Relaxed point defects in La3Al (P63/mmc)

Each is one defect in a periodic cell, named by the atoms that it adds and removes. Nearby atoms may have rearranged, and its site needn't be the most stable one. Unless it was free, the lattice is the bulk crystal's, which may come from another functional.

Ca in place of one Al atom (Al11CaLa36), relaxed in r2SCAN:
48
Lattice="0 0 -10.8807 0 -12.5531 0 -10.8713 6.2766 0" pbc="T T T"
La -5.619 -5.044 -9.57
La -5.216 1.173 -9.568
La -10.801 3.933 -9.57
La -3.771 -8.526 -9.503
Al -7.243 -8.368 -9.517
La -8.833 -5.295 -9.506
La -1.754 -5.003 -9.506
La -7.108 -2.251 -9.504
Ca -10.867 -2.089 -9.517
Al -3.621 -2.089 -9.517
La -2.022 0.998 -9.503
La -9.127 1.246 -9.504
Al -3.575 -10.433 -6.794
La -5.728 -7.227 -6.789
Al -7.29 -4.156 -6.793
La -3.853 -3.972 -6.782
La -1.875 -1.348 -6.789
La -5.137 -0.953 -6.791
Al -10.868 2.04 -6.793
La -7.017 2.305 -6.792
La -8.99 4.926 -6.782
La -1.701 -7.382 -6.648
La -10.867 -4.059 -6.648
La -9.164 -1.106 -6.637
La -3.703 -8.547 -4.1
Al -7.241 -8.366 -4.067
Al -0.004 -8.371 -4.094
La -8.866 -5.204 -4.102
La -1.692 -5.077 -4.102
La -7.141 -2.269 -4.102
Al -3.618 -2.089 -4.067
La -2.006 1.067 -4.1
La -9.159 1.227 -4.101
La -5.615 -5.14 -4.024
La -0.011 -2.293 -4.024
La -5.256 1.15 -4.023
La -1.684 -7.395 -1.531
La -10.87 -4.037 -1.531
La -9.182 -1.117 -1.544
Al -3.57 -10.43 -1.363
La -5.506 -7.57 -1.351
La -8.791 -7.242 -1.358
Al -7.295 -4.152 -1.366
La -3.42 -3.992 -1.358
La -2.061 -0.983 -1.351
Al -10.868 2.034 -1.366
La -5.363 -1.305 -1.349
La -7.435 2.285 -1.349

One La vacancy (Al12La35), relaxed in r2SCAN:
47
Lattice="0 0 -10.8807 0 -12.5531 0 -10.8713 6.2766 0" pbc="T T T"
La -1.852 -11.214 -9.519
La -3.672 -8.531 -9.519
Al -0.119 -8.354 -9.519
Al -7.241 -8.29 -9.519
La -1.759 -4.942 -9.519
La -8.803 -4.78 -9.519
La -5.681 -4.779 -9.519
Al -3.493 -2.079 -9.519
La -9.253 0.926 -9.518
La -5.233 0.923 -9.519
La -10.814 4.024 -9.518
La -8.952 -1.461 -6.999
La -5.528 -1.455 -7
La -0.3 -10.27 -6.766
La -8.912 -7.382 -6.822
La -5.57 -7.381 -6.821
La -1.495 -7.29 -6.79
La -3.315 -3.993 -6.768
La -2.115 -1.018 -6.79
Al -10.797 2.086 -6.814
Al -3.69 2.084 -6.814
La -7.243 2.278 -6.832
Al -7.24 -4.31 -6.721
La -1.861 -11.208 -4.078
La -3.599 -8.564 -4.079
La -8.94 -5.116 -4.079
La -5.541 -5.114 -4.078
La -1.756 -4.927 -4.078
La -7.259 -2.307 -4.078
La -0.004 -2.286 -4.079
Al -10.763 -2.087 -4.079
Al -3.727 -2.087 -4.079
La -9.203 1.048 -4.078
La -5.286 1.05 -4.078
Al -7.241 4.155 -4.078
La -0.3 -10.27 -1.391
La -1.495 -7.29 -1.367
Al -7.24 -4.31 -1.436
La -3.315 -3.993 -1.388
La -2.115 -1.017 -1.367
La -8.913 -7.383 -1.335
La -5.571 -7.381 -1.336
Al -10.797 2.086 -1.343
Al -3.69 2.084 -1.343
La -7.244 2.278 -1.324
La -8.952 -1.46 -1.158
La -5.528 -1.454 -1.156
